Relaxed surfaces of ZnAs2 (I4122)

Miller indices refer to the conventional cell with roughly a = 7.3 Å, c = 4.5 Å. A slab's termination, or an adsorbate's site, needn't be the most stable one. Unless it was free, the lattice is the bulk crystal's, which may come from another functional.

A (211) slab (20 As and 10 Zn atoms), relaxed in r2SCAN+rVV10 with the first 9 atoms held:
30
Lattice="5.8052 0 0 -2.4733 8.1161 0 0 0 26.1006" pbc="T T F"
As -0.849 6.222 10.869
Zn 1.254 4.817 11.075
As 1.708 7.886 12.34
Zn 4.156 3.036 13.089
As -1.261 5.543 13.166
As 2.12 5.688 13.296
As -0.025 1.142 13.554
Zn -0.395 7.853 13.76
As 2.532 2.806 15.025
As 4.825 1.819 6.887
As 2.834 7.724 7.711
As 0.697 3.135 8.042
As -0.657 7.682 8.071
Zn -0.422 5.271 8.257
Zn 2.897 1.833 8.376
As 3.298 4.868 9.64
Zn 0.097 0.039 10.361
As 0.325 2.546 10.399
As 3.708 2.684 10.624
As 5.357 0.437 15.846
Zn 2.474 6.05 15.879
As 2.908 0.59 15.972
As 4.126 4.15 16.278
Zn 0.493 2.78 16.522
As 0.952 5.822 17.884
Zn 4.154 1.121 18.26
Zn -1.438 6.095 18.447
As 3.647 3.496 18.607
As 1.225 3.545 18.733
As 2.392 7.181 19.321
